Relaxed structures from a DFT study of Ti(CH2)(CH3)Cp2 adsorbed on Al-terminated Al3Ti(110)

They can include metastable forms and reference structures, such as a clean host or a free molecule. Learned potentials proposed many of the starting structures, and made any amorphous part.

A slab (Al88C12H15Ti25, net moment 0.8 μB), relaxed in rev-vdW-DF2 with the first 64 atoms held:
140
Lattice="13.8447 0 0 -3.1364 13.4847 0 0 0 27.5" pbc="T T F"
Al 2.4 0.843 6
Al 9.322 0.843 6
Al 0.277 2.528 6
Al 7.2 2.528 6
Al 5.077 4.214 6
Al 11.999 4.214 6
Al 2.954 5.9 6
Al 9.877 5.9 6
Al 0.832 7.585 6
Al 7.754 7.585 6
Al -1.291 9.271 6
Al 5.631 9.271 6
Al 3.509 10.956 6
Al 10.431 10.956 6
Al 1.386 12.642 6
Al 8.309 12.642 6
Al 0 0 7.355
Ti 6.922 0 7.355
Al 4.8 1.686 7.355
Ti 11.722 1.686 7.355
Ti 2.677 3.371 7.355
Al 9.599 3.371 7.355
Al 0.554 5.057 7.355
Ti 7.477 5.057 7.355
Ti -1.568 6.742 7.355
Al 5.354 6.742 7.355
Ti 3.232 8.428 7.355
Al 10.154 8.428 7.355
Al 1.109 10.114 7.355
Ti 8.031 10.114 7.355
Ti -1.014 11.799 7.355
Al 5.909 11.799 7.355
Al 2.4 0.843 8.71
Al 9.322 0.843 8.71
Al 0.277 2.528 8.71
Al 7.2 2.528 8.71
Al 5.077 4.214 8.71
Al 11.999 4.214 8.71
Al 2.954 5.9 8.71
Al 9.877 5.9 8.71
Al 0.832 7.585 8.71
Al 7.754 7.585 8.71
Al -1.291 9.271 8.71
Al 5.631 9.271 8.71
Al 3.509 10.956 8.71
Al 10.431 10.956 8.71
Al 1.386 12.642 8.71
Al 8.309 12.642 8.71
Ti 0 0 10.066
Al 6.922 0 10.066
Ti 4.8 1.686 10.066
Al 11.722 1.686 10.066
Al 2.677 3.371 10.066
Ti 9.599 3.371 10.066
Ti 0.554 5.057 10.066
Al 7.477 5.057 10.066
Al -1.568 6.742 10.066
Ti 5.354 6.742 10.066
Al 3.232 8.428 10.066
Ti 10.154 8.428 10.066
Ti 1.109 10.114 10.066
Al 8.031 10.114 10.066
Al -1.014 11.799 10.066
Ti 5.909 11.799 10.066
Al 2.402 0.843 11.416
Al 9.324 0.842 11.418
Al 0.279 2.529 11.418
Al 7.199 2.519 11.416
Al 5.082 4.189 11.4
Al 11.997 4.215 11.411
Al 2.962 5.902 11.418
Al 9.851 5.893 11.4
Al 0.836 7.588 11.418
Al -1.281 9.273 11.418
Al 5.638 9.283 11.389
Al 3.508 10.959 11.414
Al 10.431 10.964 11.406
Al 1.387 12.643 11.416
Al 8.312 12.65 11.41
Al 7.746 7.588 11.538
Ti 11.727 1.681 12.782
Ti 2.684 3.377 12.79
Ti 7.486 5.029 12.805
Ti -1.569 6.742 12.783
Ti 3.245 8.437 12.795
Ti 8.03 10.12 12.774
Ti -1.015 11.793 12.799
Ti 3.789 13.483 12.784
Al 9.609 3.356 12.947
Al 5.307 6.715 12.859
Al 10.19 8.46 12.858
Al 5.909 11.807 12.941
Al 0.01 0.019 12.958
Al 4.799 1.675 12.955
Al 0.544 5.051 12.965
Al 1.119 10.114 12.973
Al 5.069 4.211 14.042
Al 9.922 5.926 14
Al 5.686 9.25 14.002
Al 2.407 0.844 14.068
Al 9.322 0.833 14.07
Al 0.284 2.529 14.072
Al 7.204 2.516 14.061
Al 12.005 4.198 14.057
Al 2.923 5.883 14.069
Al 0.831 7.586 14.07
Al -1.28 9.269 14.073
Al 3.527 10.953 14.065
Al 10.435 10.982 14.053
Al 1.396 12.636 14.068
Al 8.308 12.646 14.051
H 7.224 6.206 14.599
Al 8.233 8.379 14.919
C 8.251 6.343 15.057
H 8.28 5.552 15.849
H 5.481 6.765 15.908
H 11.09 6.956 16.556
H 9.817 9.46 16.631
H 8.164 10.13 16.625
H 9.997 4.486 16.742
C 8.75 9.203 16.739
C 5.837 6.832 16.935
H 5.922 9.032 17.265
C 10.514 6.571 17.397
H 6.071 4.681 17.513
C 9.944 5.27 17.498
Ti 8.18 6.884 17.5
C 6.061 8.025 17.654
C 6.157 5.733 17.778
H 8.621 8.954 17.818
C 10.252 7.254 18.619
C 9.301 5.17 18.75
H 10.574 8.262 18.867
C 6.549 6.265 19.038
C 6.521 7.685 18.955
H 8.755 4.303 19.114
C 9.497 6.396 19.447
H 6.762 8.382 19.753
H 6.814 5.686 19.917
H 9.122 6.637 20.438

A slab (Al88C12H15Ti25), relaxed in rev-vdW-DF2 with the first 64 atoms held:
140
Lattice="13.8447 0 0 -3.1364 13.4847 0 0 0 27.5" pbc="T T F"
Al 2.4 0.843 6
Al 9.322 0.843 6
Al 0.277 2.528 6
Al 7.2 2.528 6
Al 5.077 4.214 6
Al 11.999 4.214 6
Al 2.954 5.9 6
Al 9.877 5.9 6
Al 0.832 7.585 6
Al 7.754 7.585 6
Al -1.291 9.271 6
Al 5.631 9.271 6
Al 3.509 10.956 6
Al 10.431 10.956 6
Al 1.386 12.642 6
Al 8.309 12.642 6
Al 0 0 7.355
Ti 6.922 0 7.355
Al 4.8 1.686 7.355
Ti 11.722 1.686 7.355
Ti 2.677 3.371 7.355
Al 9.599 3.371 7.355
Al 0.554 5.057 7.355
Ti 7.477 5.057 7.355
Ti -1.568 6.742 7.355
Al 5.354 6.742 7.355
Ti 3.232 8.428 7.355
Al 10.154 8.428 7.355
Al 1.109 10.114 7.355
Ti 8.031 10.114 7.355
Ti -1.014 11.799 7.355
Al 5.909 11.799 7.355
Al 2.4 0.843 8.71
Al 9.322 0.843 8.71
Al 0.277 2.528 8.71
Al 7.2 2.528 8.71
Al 5.077 4.214 8.71
Al 11.999 4.214 8.71
Al 2.954 5.9 8.71
Al 9.877 5.9 8.71
Al 0.832 7.585 8.71
Al 7.754 7.585 8.71
Al -1.291 9.271 8.71
Al 5.631 9.271 8.71
Al 3.509 10.956 8.71
Al 10.431 10.956 8.71
Al 1.386 12.642 8.71
Al 8.309 12.642 8.71
Ti 0 0 10.066
Al 6.922 0 10.066
Ti 4.8 1.686 10.066
Al 11.722 1.686 10.066
Al 2.677 3.371 10.066
Ti 9.599 3.371 10.066
Ti 0.554 5.057 10.066
Al 7.477 5.057 10.066
Al -1.568 6.742 10.066
Ti 5.354 6.742 10.066
Al 3.232 8.428 10.066
Ti 10.154 8.428 10.066
Ti 1.109 10.114 10.066
Al 8.031 10.114 10.066
Al -1.014 11.799 10.066
Ti 5.909 11.799 10.066
Al 2.4 0.843 11.415
Al 9.323 0.844 11.409
Al 0.277 2.528 11.413
Al 7.204 2.531 11.415
Al 5.078 4.219 11.416
Al 11.999 4.213 11.413
Al 2.951 5.901 11.415
Al 9.878 5.9 11.413
Al 0.836 7.583 11.404
Al 7.749 7.588 11.418
Al -1.283 9.272 11.412
Al 5.615 9.27 11.397
Al 10.433 10.959 11.415
Al 1.392 12.641 11.411
Al 8.31 12.641 11.411
Al 3.513 10.944 11.464
Ti 6.924 0.009 12.775
Ti 11.723 1.684 12.784
Ti 2.678 3.373 12.781
Ti 7.485 5.051 12.782
Ti -1.563 6.743 12.777
Ti 3.239 8.42 12.84
Ti 8.036 10.115 12.777
Ti -1.016 11.801 12.782
Al 5.36 6.72 12.945
Al 1.124 10.132 12.949
Al 5.912 11.809 12.916
Al 0.003 0.002 12.962
Al 4.8 1.692 12.954
Al 9.605 3.374 12.963
Al 0.553 5.051 12.955
Al 10.157 8.427 12.957
Al 0.809 7.574 14.034
Al 5.719 9.251 13.996
Al 2.39 0.857 14.065
Al 9.332 0.852 14.054
Al 0.275 2.53 14.062
Al 7.205 2.524 14.06
Al 5.081 4.202 14.069
Al 12.004 4.214 14.062
Al 2.953 5.87 14.058
Al 9.892 5.894 14.062
Al 7.781 7.557 14.067
Al -1.298 9.268 14.054
Al 10.428 10.957 14.064
Al 8.318 12.648 14.056
Al 1.351 12.673 14.05
Al 3.497 11.101 14.168
C 4.109 9.576 15.343
H 3.453 8.677 15.365
H 1.139 10.065 15.849
H 5.014 9.358 15.968
H 6.323 11.379 16.122
H 4.232 13.087 16.232
C 1.442 9.993 16.892
C 5.72 11.593 17.005
H 1.935 7.827 17.116
C 4.618 12.494 17.06
Ti 3.746 10.302 17.497
C 1.852 8.816 17.561
H 1.279 12.107 17.584
H 5.825 8.401 17.686
H 4.247 7.589 17.84
C 1.527 11.071 17.804
C 4.823 8.477 18.141
C 5.899 11.039 18.291
C 4.13 12.497 18.385
H 6.664 10.325 18.579
H 3.295 13.089 18.75
C 2.171 9.158 18.9
C 1.965 10.549 19.054
C 4.902 11.579 19.144
H 4.957 8.446 19.234
H 2.525 8.475 19.666
H 2.119 11.117 19.967
H 4.764 11.337 20.195

A slab (Al88C12H15Ti25), relaxed in rev-vdW-DF2 with the first 64 atoms held:
140
Lattice="13.8447 0 0 -3.1364 13.4847 0 0 0 27.5" pbc="T T F"
Al 2.4 0.843 6
Al 9.322 0.843 6
Al 0.277 2.528 6
Al 7.2 2.528 6
Al 5.077 4.214 6
Al 11.999 4.214 6
Al 2.954 5.9 6
Al 9.877 5.9 6
Al 0.832 7.585 6
Al 7.754 7.585 6
Al -1.291 9.271 6
Al 5.631 9.271 6
Al 3.509 10.956 6
Al 10.431 10.956 6
Al 1.386 12.642 6
Al 8.309 12.642 6
Al 0 0 7.355
Ti 6.922 0 7.355
Al 4.8 1.686 7.355
Ti 11.722 1.686 7.355
Ti 2.677 3.371 7.355
Al 9.599 3.371 7.355
Al 0.554 5.057 7.355
Ti 7.477 5.057 7.355
Ti -1.568 6.742 7.355
Al 5.354 6.742 7.355
Ti 3.232 8.428 7.355
Al 10.154 8.428 7.355
Al 1.109 10.114 7.355
Ti 8.031 10.114 7.355
Ti -1.014 11.799 7.355
Al 5.909 11.799 7.355
Al 2.4 0.843 8.71
Al 9.322 0.843 8.71
Al 0.277 2.528 8.71
Al 7.2 2.528 8.71
Al 5.077 4.214 8.71
Al 11.999 4.214 8.71
Al 2.954 5.9 8.71
Al 9.877 5.9 8.71
Al 0.832 7.585 8.71
Al 7.754 7.585 8.71
Al -1.291 9.271 8.71
Al 5.631 9.271 8.71
Al 3.509 10.956 8.71
Al 10.431 10.956 8.71
Al 1.386 12.642 8.71
Al 8.309 12.642 8.71
Ti 0 0 10.066
Al 6.922 0 10.066
Ti 4.8 1.686 10.066
Al 11.722 1.686 10.066
Al 2.677 3.371 10.066
Ti 9.599 3.371 10.066
Ti 0.554 5.057 10.066
Al 7.477 5.057 10.066
Al -1.568 6.742 10.066
Ti 5.354 6.742 10.066
Al 3.232 8.428 10.066
Ti 10.154 8.428 10.066
Ti 1.109 10.114 10.066
Al 8.031 10.114 10.066
Al -1.014 11.799 10.066
Ti 5.909 11.799 10.066
Al 2.399 0.842 11.409
Al 9.318 0.847 11.418
Al 0.275 2.524 11.415
Al 7.196 2.545 11.399
Al 11.994 4.212 11.416
Al 2.956 5.894 11.41
Al 9.874 5.902 11.415
Al 0.831 7.585 11.415
Al 7.756 7.581 11.404
Al -1.291 9.271 11.413
Al 5.632 9.264 11.411
Al 3.507 10.954 11.416
Al 10.431 10.957 11.413
Al 1.387 12.64 11.411
Al 8.308 12.641 11.413
Al 5.09 4.213 11.463
Ti 11.729 1.68 12.782
Ti 2.667 3.368 12.773
Ti 7.485 5.053 12.839
Ti 12.274 6.741 12.781
Ti 3.228 8.431 12.782
Ti 8.031 10.109 12.777
Ti -1.013 11.799 12.784
Ti 3.785 13.481 12.778
Al 4.79 1.681 12.916
Al 9.62 3.371 12.946
Al 5.339 6.724 12.947
Al 0.546 5.055 12.953
Al 10.159 8.431 12.955
Al 1.107 10.111 12.962
Al 5.91 11.797 12.957
Al 10.706 13.479 12.963
Al 7.235 2.449 14.002
Al 2.914 5.928 14.049
Al 7.759 7.61 14.033
Al 2.391 0.831 14.053
Al 9.354 0.824 14.067
Al 0.281 2.525 14.06
Al 12.01 4.213 14.068
Al 9.903 5.908 14.059
Al 0.815 7.592 14.065
Al -1.294 9.273 14.062
Al 5.631 9.28 14.053
Al 3.506 10.961 14.064
Al 10.431 10.953 14.062
Al 1.381 12.633 14.056
Al 8.316 12.629 14.062
Al 4.931 4.195 14.166
C 6.549 3.943 15.347
H 7.276 4.785 15.373
H 5.418 6.735 15.826
H 6.958 3.114 15.98
H 5.294 1.378 16.148
H 3.154 3.026 16.196
C 5.536 6.461 16.873
C 4.932 1.929 17.016
C 3.804 2.797 17.039
H 7.753 6.463 17.139
Ti 5.734 4.15 17.493
H 3.425 6.157 17.526
C 6.761 6.327 17.566
H 8.048 2.55 17.72
C 4.486 6.145 17.767
H 8.486 4.271 17.862
C 7.747 3.513 18.163
C 5.489 1.899 18.314
C 3.666 3.292 18.354
H 6.352 1.32 18.625
H 2.894 3.975 18.696
C 6.473 5.947 18.901
C 5.069 5.841 19.029
C 4.722 2.759 19.14
H 7.795 3.4 19.258
H 7.203 5.757 19.683
H 4.531 5.572 19.934
H 4.907 2.961 20.192

A slab (Al88C12H15Ti25), relaxed in rev-vdW-DF2 with the first 64 atoms held:
140
Lattice="13.8447 0 0 -3.1364 13.4847 0 0 0 27.5" pbc="T T F"
Al 2.4 0.843 6
Al 9.322 0.843 6
Al 0.277 2.528 6
Al 7.2 2.528 6
Al 5.077 4.214 6
Al 11.999 4.214 6
Al 2.954 5.9 6
Al 9.877 5.9 6
Al 0.832 7.585 6
Al 7.754 7.585 6
Al -1.291 9.271 6
Al 5.631 9.271 6
Al 3.509 10.956 6
Al 10.431 10.956 6
Al 1.386 12.642 6
Al 8.309 12.642 6
Al 0 0 7.355
Ti 6.922 0 7.355
Al 4.8 1.686 7.355
Ti 11.722 1.686 7.355
Ti 2.677 3.371 7.355
Al 9.599 3.371 7.355
Al 0.554 5.057 7.355
Ti 7.477 5.057 7.355
Ti -1.568 6.742 7.355
Al 5.354 6.742 7.355
Ti 3.232 8.428 7.355
Al 10.154 8.428 7.355
Al 1.109 10.114 7.355
Ti 8.031 10.114 7.355
Ti -1.014 11.799 7.355
Al 5.909 11.799 7.355
Al 2.4 0.843 8.71
Al 9.322 0.843 8.71
Al 0.277 2.528 8.71
Al 7.2 2.528 8.71
Al 5.077 4.214 8.71
Al 11.999 4.214 8.71
Al 2.954 5.9 8.71
Al 9.877 5.9 8.71
Al 0.832 7.585 8.71
Al 7.754 7.585 8.71
Al -1.291 9.271 8.71
Al 5.631 9.271 8.71
Al 3.509 10.956 8.71
Al 10.431 10.956 8.71
Al 1.386 12.642 8.71
Al 8.309 12.642 8.71
Ti 0 0 10.066
Al 6.922 0 10.066
Ti 4.8 1.686 10.066
Al 11.722 1.686 10.066
Al 2.677 3.371 10.066
Ti 9.599 3.371 10.066
Ti 0.554 5.057 10.066
Al 7.477 5.057 10.066
Al -1.568 6.742 10.066
Ti 5.354 6.742 10.066
Al 3.232 8.428 10.066
Ti 10.154 8.428 10.066
Ti 1.109 10.114 10.066
Al 8.031 10.114 10.066
Al -1.014 11.799 10.066
Ti 5.909 11.799 10.066
Al 2.396 0.844 11.415
Al 9.323 0.844 11.413
Al 0.281 2.527 11.402
Al 7.194 2.532 11.418
Al 5.06 4.213 11.399
Al 12.006 4.215 11.411
Al 9.878 5.902 11.415
Al 0.836 7.585 11.41
Al 7.755 7.585 11.411
Al -1.292 9.271 11.415
Al 5.632 9.272 11.41
Al 3.512 10.96 11.415
Al 10.43 10.956 11.414
Al 1.386 12.648 11.416
Al 8.308 12.641 11.413
Al 2.957 5.887 11.463
Ti 11.726 1.687 12.777
Ti 2.683 3.364 12.841
Ti 7.48 5.059 12.778
Ti 12.272 6.745 12.782
Ti 3.231 8.438 12.774
Ti 8.031 10.113 12.785
Ti -1.014 11.802 12.781
Ti 3.793 13.48 12.782
Al 4.805 1.665 12.946
Al 0.567 5.076 12.947
Al 5.355 6.753 12.915
Al 9.6 3.37 12.957
Al 10.155 8.431 12.962
Al 1.108 10.121 12.954
Al 5.912 11.802 12.964
Al 10.705 13.479 12.955
Al 0.252 2.518 14.03
Al 5.163 4.198 14.001
Al 0.792 7.618 14.049
Al 2.397 0.814 14.058
Al 9.336 0.838 14.062
Al 7.224 2.501 14.067
Al 11.989 4.212 14.053
Al 9.871 5.901 14.063
Al 7.76 7.592 14.057
Al -1.303 9.286 14.065
Al 5.638 9.28 14.055
Al 3.512 10.953 14.06
Al 10.427 10.958 14.062
Al 1.389 12.631 14.069
Al 8.311 12.642 14.062
Al 2.937 6.047 14.165
C 3.543 4.52 15.336
H 2.888 3.62 15.355
H 0.551 5.022 15.833
H 4.44 4.304 15.973
H 5.695 6.392 16.112
H 3.573 8.059 16.248
C 0.853 4.929 16.876
C 5.092 6.587 16.999
H 1.371 2.764 17.053
C 3.973 7.465 17.069
C 1.275 3.743 17.52
Ti 3.15 5.25 17.489
H 0.662 7.025 17.613
H 5.26 3.382 17.694
H 3.694 2.545 17.836
C 0.922 5.988 17.812
C 4.254 3.442 18.141
C 5.289 6.024 18.28
C 3.492 7.447 18.396
H 6.069 5.323 18.558
H 2.648 8.019 18.771
C 1.587 4.059 18.866
C 1.367 5.443 19.05
C 4.286 6.537 19.142
H 4.381 3.415 19.235
H 1.947 3.363 19.618
H 1.513 5.993 19.975
H 4.157 6.285 20.192
